Relaxed point defects in Mg2NCl (R-3m)

Each is one defect in a periodic cell, named by the atoms that it adds and removes. Nearby atoms may have rearranged, and its site needn't be the most stable one. Unless it was free, the lattice is the bulk crystal's, which may come from another functional.

Mg in place of one N atom (Cl16Mg33N15, charge +2, atomic moments summing to 0.4 μB), relaxed in r2SCAN:
64
Lattice="6.5865 -3.8027 -5.939 0 7.6054 -5.939 6.5865 3.8027 5.939" pbc="T T T"
Mg 2.127 6.324 -6.954
Mg 6.59 -1.272 -6.895
Mg 4.903 1.033 -6.884
Mg 8.271 1.034 -6.884
Mg 3.339 3.732 -6.892
Mg 9.833 3.728 -6.889
Mg 6.586 3.807 -6.905
Mg 11.045 6.315 -6.947
Mg 5.009 6.639 -6.915
Mg 8.164 6.639 -6.914
N 4.898 -0.858 -5.887
N 8.279 -0.854 -5.886
N 3.287 1.905 -5.914
N 6.586 1.917 -5.918
N 9.885 1.903 -5.913
N 1.683 4.674 -5.909
N 11.484 4.666 -5.902
N 4.938 4.754 -5.921
N 8.233 4.753 -5.921
N 3.319 7.603 -5.935
N 6.586 7.596 -5.942
N 9.853 7.602 -5.934
Mg 4.946 2.865 -4.882
Mg 8.226 2.864 -4.881
Mg 6.586 5.698 -4.897
Mg 6.587 0.118 -4.756
Mg 3.357 5.657 -4.788
Mg 9.813 5.654 -4.784
Cl 1.621 6.669 -3.055
Cl 11.554 6.668 -3.055
Cl 6.588 -1.913 -3.012
Cl 6.586 3.807 -2.996
Cl 4.934 6.653 -2.953
Cl 8.239 6.653 -2.952
Cl 4.941 0.956 -2.942
Cl 8.232 0.957 -2.941
Cl 3.287 3.804 -2.945
Cl 9.885 3.805 -2.942
Mg 3.316 1.94 -1.026
Mg 6.587 1.895 -1.046
Mg 9.857 1.938 -1.026
Mg 4.937 4.753 -1.034
Mg 8.236 4.753 -1.034
Mg 6.584 7.551 -1.028
N 4.942 2.85 -0.037
N 8.232 2.85 -0.038
N 6.587 5.686 -0.021
Mg 6.587 3.781 0.889
Mg 6.583 9.378 0.932
Mg 1.727 1.044 0.959
Mg 4.964 0.967 0.967
Mg 8.209 0.967 0.966
Mg 11.445 1.041 0.961
Mg 3.336 3.824 0.99
Mg 9.838 3.824 0.987
Mg 4.948 6.606 0.993
Mg 8.223 6.61 0.99
Cl 6.594 1.86 2.796
Cl 3.276 1.879 2.931
Cl 9.902 1.878 2.933
Cl 4.887 4.733 2.908
Cl 8.287 4.725 2.911
Cl 6.588 7.611 2.925
Mg 6.578 3.871 4.361

Mg in place of one N atom (Cl16Mg33N15, charge +4, atomic moments summing to 0.5 μB), loosely relaxed in r2SCAN:
64
Lattice="6.5865 -3.8027 -5.939 0 7.6054 -5.939 6.5865 3.8027 5.939" pbc="T T T"
Mg 6.587 -1.22 -6.973
Mg 2.228 6.321 -6.974
Mg 10.944 6.319 -6.973
Mg 4.901 1.044 -6.909
Mg 8.271 1.045 -6.909
Mg 3.353 3.727 -6.908
Mg 9.82 3.726 -6.908
Mg 6.586 3.806 -6.912
Mg 5.036 6.645 -6.907
Mg 8.136 6.645 -6.906
N 4.922 -0.928 -5.926
N 8.251 -0.928 -5.925
N 3.29 1.9 -5.914
N 6.586 1.896 -5.935
N 9.883 1.899 -5.914
N 1.655 4.725 -5.927
N 11.517 4.724 -5.926
N 4.936 4.755 -5.933
N 8.237 4.755 -5.933
N 3.323 7.611 -5.927
N 6.586 7.608 -5.914
N 9.85 7.61 -5.928
Mg 4.954 2.86 -4.878
Mg 8.219 2.86 -4.878
Mg 6.586 5.689 -4.88
Mg 6.587 0.098 -4.765
Mg 3.38 5.654 -4.767
Mg 9.792 5.654 -4.766
Cl 6.587 -1.942 -3.1
Cl 1.614 6.674 -3.094
Cl 11.56 6.674 -3.095
Cl 4.929 0.931 -2.953
Cl 8.244 0.932 -2.953
Cl 1.67 0.966 -2.951
Cl 11.502 0.966 -2.953
Cl 6.586 3.803 -2.991
Cl 3.27 3.804 -2.949
Cl 9.902 3.804 -2.949
Cl 4.928 6.673 -2.948
Cl 8.245 6.673 -2.948
Cl 6.586 9.481 -2.938
Mg 3.344 1.929 -1.041
Mg 6.587 1.899 -1.045
Mg 9.829 1.929 -1.041
Mg 4.939 4.753 -1.047
Mg 8.234 4.754 -1.046
Mg 6.587 7.548 -1.043
N 4.942 2.853 -0.015
N 8.231 2.852 -0.014
N 6.587 5.701 -0.017
Mg 6.587 3.801 0.867
Mg 4.972 0.968 0.976
Mg 8.201 0.968 0.976
Mg 3.328 3.816 0.977
Mg 9.845 3.816 0.977
Mg 4.944 6.615 0.976
Mg 8.23 6.615 0.976
Mg 1.85 1.064 1.069
Mg 11.323 1.063 1.069
Mg 6.587 9.271 1.068
Cl 3.29 1.899 2.906
Cl 9.883 1.899 2.907
Cl 6.587 7.609 2.904
Mg 6.585 3.811 4.252

Mg in place of one N atom (Cl16Mg33N15, charge -2, atomic moments summing to 0.4 μB), loosely relaxed in r2SCAN:
64
Lattice="6.5865 -3.8027 -5.939 0 7.6054 -5.939 6.5865 3.8027 5.939" pbc="T T T"
Cl 3.334 5.674 -8.936
Cl 4.885 2.825 -8.641
Cl 8.288 2.823 -8.637
Cl 6.584 5.761 -8.642
Mg 6.586 -1.347 -6.912
Mg 4.93 1.057 -6.854
Mg 8.242 1.057 -6.855
Mg 3.371 3.747 -6.855
Mg 9.801 3.747 -6.854
Mg 6.586 3.811 -6.857
Mg 2.052 6.355 -6.921
Mg 11.121 6.353 -6.92
Mg 5.01 6.612 -6.878
Mg 8.162 6.611 -6.877
N 4.902 -0.806 -5.865
N 8.272 -0.805 -5.869
N 3.297 1.908 -5.918
N 9.875 1.908 -5.919
N 1.742 4.645 -5.857
N 11.428 4.644 -5.855
N 3.372 7.569 -5.894
N 6.586 7.593 -5.942
N 9.8 7.568 -5.89
N 6.586 1.932 -5.826
N 4.954 4.749 -5.831
N 8.217 4.748 -5.831
Mg 6.586 5.72 -4.855
Mg 6.587 0.061 -4.772
Mg 4.926 2.852 -4.84
Mg 8.247 2.852 -4.84
Mg 3.333 5.675 -4.78
Mg 9.838 5.674 -4.779
Cl 6.586 3.807 -2.976
Cl 3.252 9.477 -3.001
Cl 4.943 0.972 -2.924
Cl 8.231 0.97 -2.924
Cl 3.314 3.795 -2.931
Cl 9.859 3.794 -2.928
Cl 8.216 6.649 -2.948
Cl 4.956 6.651 -2.949
Mg 6.587 1.865 -1.067
Mg 4.91 4.77 -1.061
Mg 8.263 4.77 -1.061
Mg 3.222 1.886 -0.993
Mg 9.954 1.883 -0.991
Mg 6.585 7.679 -0.979
N 4.926 2.842 -0.124
N 8.248 2.842 -0.125
N 6.587 5.709 -0.109
Mg 1.467 0.892 0.768
Mg 11.713 0.888 0.762
Mg 6.587 3.787 0.836
Mg 6.586 9.632 0.798
Mg 4.954 0.981 0.937
Mg 8.22 0.98 0.937
Mg 3.343 3.814 0.956
Mg 9.83 3.814 0.957
Mg 4.955 6.598 0.969
Mg 8.216 6.599 0.97
Cl 6.59 1.837 2.507
Cl 4.865 4.762 2.57
Cl 8.309 4.76 2.58
Cl 6.587 7.668 2.905
Mg 6.582 3.835 4.277

One Cl vacancy (Cl31Mg64N32, charge +1), relaxed in r2SCAN:
127
Lattice="-13.173 0 0 -6.5865 -11.4081 0 -6.5865 -3.8027 11.878" pbc="T T T"
N -9.873 -5.7 0.025
N -6.587 -5.701 0.01
N -3.301 -5.699 0.025
N -8.231 -2.853 0.009
N -4.943 -2.853 0.01
N -6.587 -0.009 0.026
Mg -18.115 -10.459 0.99
Mg -14.832 -10.468 1.019
Mg -11.515 -10.469 1.019
Mg -8.231 -10.459 0.99
Mg -16.481 -7.611 1.018
Mg -13.173 -7.605 0.995
Mg -9.865 -7.611 1.019
Mg -6.587 -7.607 1.003
Mg -8.23 -4.752 1.012
Mg -4.944 -4.752 1.012
Mg -14.824 -4.737 1.019
Mg -11.524 -4.738 1.019
Mg -13.173 -1.898 0.99
Mg -9.881 -1.9 1.003
Mg -6.588 -1.906 1.012
Mg -3.292 -1.901 1.003
Cl -18.115 -12.357 2.969
Cl -14.821 -12.356 2.97
Cl -11.525 -12.357 2.97
Cl -8.231 -12.357 2.969
Cl -16.466 -9.507 2.97
Cl -13.173 -9.504 2.971
Cl -9.88 -9.507 2.97
Cl -6.587 -9.509 2.969
Cl -18.112 -6.657 2.97
Cl -14.818 -6.656 2.971
Cl -11.529 -6.656 2.972
Cl -8.235 -6.657 2.97
Cl -16.463 -3.802 2.97
Cl -13.173 -3.802 2.97
Cl -9.883 -3.803 2.97
Cl -6.587 -3.803 2.97
Mg -19.759 -11.407 4.945
Mg -16.451 -11.402 4.922
Mg -13.173 -11.406 4.937
Mg -9.894 -11.402 4.922
Mg -14.817 -8.554 4.949
Mg -11.529 -8.554 4.949
Mg -18.101 -8.545 4.922
Mg -8.245 -8.544 4.921
Mg -16.465 -5.705 4.937
Mg -13.173 -5.707 4.95
Mg -9.881 -5.704 4.937
Mg -6.586 -5.699 4.928
Mg -14.822 -2.867 4.922
Mg -11.523 -2.867 4.921
Mg -8.229 -2.853 4.928
Mg -4.943 -2.853 4.928
N -19.759 -13.301 5.95
N -21.399 -10.461 5.949
N -14.821 -10.46 5.942
N -11.526 -10.46 5.942
N -16.469 -7.605 5.942
N -13.174 -7.606 5.949
N -9.877 -7.605 5.942
N -6.587 -7.596 5.914
N -14.822 -4.751 5.942
N -11.525 -4.751 5.942
N -8.231 -4.751 5.93
N -4.942 -4.752 5.931
N -9.872 -1.906 5.915
N -6.587 -1.904 5.93
N -3.301 -1.905 5.915
N -18.121 -10.462 5.951
Mg -21.449 -12.383 6.881
Mg -18.071 -12.384 6.882
Mg -14.816 -12.368 6.926
Mg -11.531 -12.367 6.926
Mg -19.76 -9.457 6.881
Mg -16.469 -9.508 6.939
Mg -13.174 -9.511 6.944
Mg -9.878 -9.508 6.939
Mg -14.824 -6.653 6.944
Mg -11.524 -6.653 6.944
Mg -18.119 -6.647 6.926
Mg -8.229 -6.646 6.926
Mg -16.476 -3.802 6.926
Mg -13.173 -3.8 6.939
Mg -9.87 -3.803 6.926
Mg -6.587 -3.803 6.934
Cl -24.682 -14.25 8.898
Cl -14.837 -14.25 8.897
Cl -21.349 -14.161 8.908
Cl -18.17 -14.161 8.909
Cl -22.938 -11.408 8.908
Cl -16.582 -11.408 8.909
Cl -13.173 -11.408 8.909
Cl -21.349 -8.656 8.909
Cl -18.17 -8.655 8.91
Cl -14.837 -8.566 8.92
Cl -11.51 -8.566 8.921
Cl -19.76 -5.724 8.897
Cl -16.466 -5.704 8.909
Cl -13.173 -5.684 8.921
Cl -9.88 -5.704 8.909
Mg -19.759 -13.359 10.937
Mg -23.05 -13.308 10.879
Mg -16.469 -13.308 10.88
Mg -13.172 -13.305 10.874
Mg -21.449 -10.432 10.936
Mg -18.07 -10.432 10.937
Mg -14.815 -10.448 10.892
Mg -11.531 -10.448 10.892
Mg -19.759 -7.607 10.879
Mg -16.457 -7.605 10.892
Mg -13.173 -7.605 10.884
Mg -9.89 -7.605 10.892
Mg -18.109 -4.755 10.874
Mg -14.814 -4.761 10.892
Mg -11.532 -4.761 10.892
Mg -8.236 -4.754 10.874
N -21.398 -12.354 11.867
N -18.12 -12.355 11.869
N -14.821 -12.356 11.876
N -11.525 -12.356 11.875
N -19.76 -9.515 11.869
N -18.111 -6.656 11.876
N -8.235 -6.656 11.876
N -16.463 -3.803 11.876
N -9.882 -3.803 11.876
N -6.586 -3.802 11.869

One Mg vacancy (Cl32Mg63N32, charge -2), relaxed in r2SCAN:
127
Lattice="-13.173 0 0 -6.5865 -11.4081 0 -6.5865 -3.8027 11.878" pbc="T T T"
Mg -18.129 -10.468 0.998
Mg -14.82 -10.453 0.966
Mg -11.526 -10.454 0.966
Mg -8.217 -10.468 0.998
Mg -16.462 -7.61 0.966
Mg -13.172 -7.606 0.96
Mg -9.883 -7.61 0.966
Mg -6.586 -7.638 0.997
Mg -14.815 -4.756 0.967
Mg -11.531 -4.756 0.966
Mg -8.241 -4.759 0.974
Mg -4.932 -4.759 0.974
Mg -13.173 -1.884 0.998
Mg -9.907 -1.886 0.997
Mg -6.586 -1.894 0.974
Mg -3.266 -1.887 0.996
Cl -16.446 -9.497 2.936
Cl -13.173 -9.5 2.939
Cl -9.9 -9.497 2.936
Cl -6.586 -9.471 2.853
Cl -14.813 -6.66 2.939
Cl -11.534 -6.661 2.938
Cl -8.246 -6.645 2.939
Cl -4.928 -6.645 2.939
Cl -13.173 -3.828 2.935
Cl -9.876 -3.821 2.938
Cl -6.587 -3.804 2.942
Cl -3.298 -3.821 2.939
Cl -11.495 -0.97 2.853
Cl -1.679 -0.971 2.853
Cl -8.217 -0.948 2.939
Cl -4.956 -0.948 2.939
Mg -16.496 -11.365 4.916
Mg -13.173 -11.413 4.921
Mg -9.851 -11.366 4.915
Mg -18.089 -8.605 4.916
Mg -14.82 -8.558 4.918
Mg -11.525 -8.558 4.918
Mg -8.257 -8.605 4.915
Mg -16.47 -5.704 4.922
Mg -13.173 -5.705 4.918
Mg -9.877 -5.704 4.921
Mg -6.587 -5.72 4.907
Mg -14.767 -2.851 4.915
Mg -11.58 -2.85 4.915
Mg -8.245 -2.846 4.907
Mg -4.928 -2.846 4.908
N -14.796 -10.454 5.91
N -11.551 -10.454 5.91
N -16.45 -7.589 5.91
N -13.173 -7.607 5.913
N -9.897 -7.589 5.91
N -6.587 -7.626 5.875
N -14.827 -4.779 5.909
N -11.52 -4.779 5.91
N -8.233 -4.754 5.908
N -4.942 -4.755 5.908
N -9.896 -1.894 5.875
N -6.587 -1.904 5.908
N -3.278 -1.894 5.875
N -17.976 -10.38 5.994
N -8.371 -10.38 5.993
N -13.174 -2.062 5.994
Mg -21.27 -12.282 6.693
Mg -18.252 -12.281 6.692
Mg -19.76 -9.669 6.691
Mg -14.853 -12.353 6.895
Mg -11.495 -12.353 6.895
Mg -16.428 -9.486 6.948
Mg -13.173 -9.514 6.9
Mg -9.92 -9.486 6.947
Mg -18.123 -6.689 6.895
Mg -14.825 -6.654 6.9
Mg -11.522 -6.654 6.9
Mg -8.225 -6.689 6.895
Mg -16.444 -3.781 6.895
Mg -13.174 -3.85 6.947
Mg -9.904 -3.781 6.894
Mg -6.588 -3.805 6.899
Cl -19.76 -11.409 8.894
Cl -16.436 -11.411 8.945
Cl -13.173 -11.414 8.883
Cl -9.91 -11.412 8.945
Cl -14.812 -8.552 8.878
Cl -11.535 -8.553 8.878
Cl -18.1 -8.53 8.946
Cl -8.246 -8.53 8.945
Cl -16.47 -5.703 8.882
Cl -13.174 -5.715 8.878
Cl -9.877 -5.703 8.883
Cl -6.587 -5.7 8.861
Cl -14.837 -2.878 8.945
Cl -11.51 -2.878 8.944
Cl -8.229 -2.856 8.861
Cl -4.945 -2.856 8.861
Mg -23.054 -13.311 10.846
Mg -19.758 -13.311 10.83
Mg -16.463 -13.312 10.846
Mg -21.406 -10.457 10.83
Mg -18.111 -10.457 10.83
Mg -19.759 -7.603 10.846
Mg -13.172 -13.312 10.856
Mg -14.821 -10.473 10.855
Mg -11.522 -10.474 10.855
Mg -16.48 -7.601 10.855
Mg -13.172 -7.606 10.869
Mg -9.864 -7.601 10.854
Mg -18.113 -4.753 10.856
Mg -8.23 -4.753 10.857
Mg -14.83 -4.743 10.854
Mg -11.514 -4.744 10.854
N -6.586 -3.804 11.824
N -21.402 -12.358 11.854
N -18.115 -12.358 11.854
N -14.822 -12.365 11.852
N -11.522 -12.365 11.852
N -19.759 -9.511 11.854
N -16.465 -9.508 11.857
N -13.172 -9.513 11.855
N -9.879 -9.508 11.857
N -18.118 -6.656 11.851
N -14.824 -6.653 11.855
N -11.521 -6.653 11.855
N -8.227 -6.656 11.851
N -16.468 -3.798 11.851
N -13.172 -3.804 11.857
N -9.877 -3.798 11.851
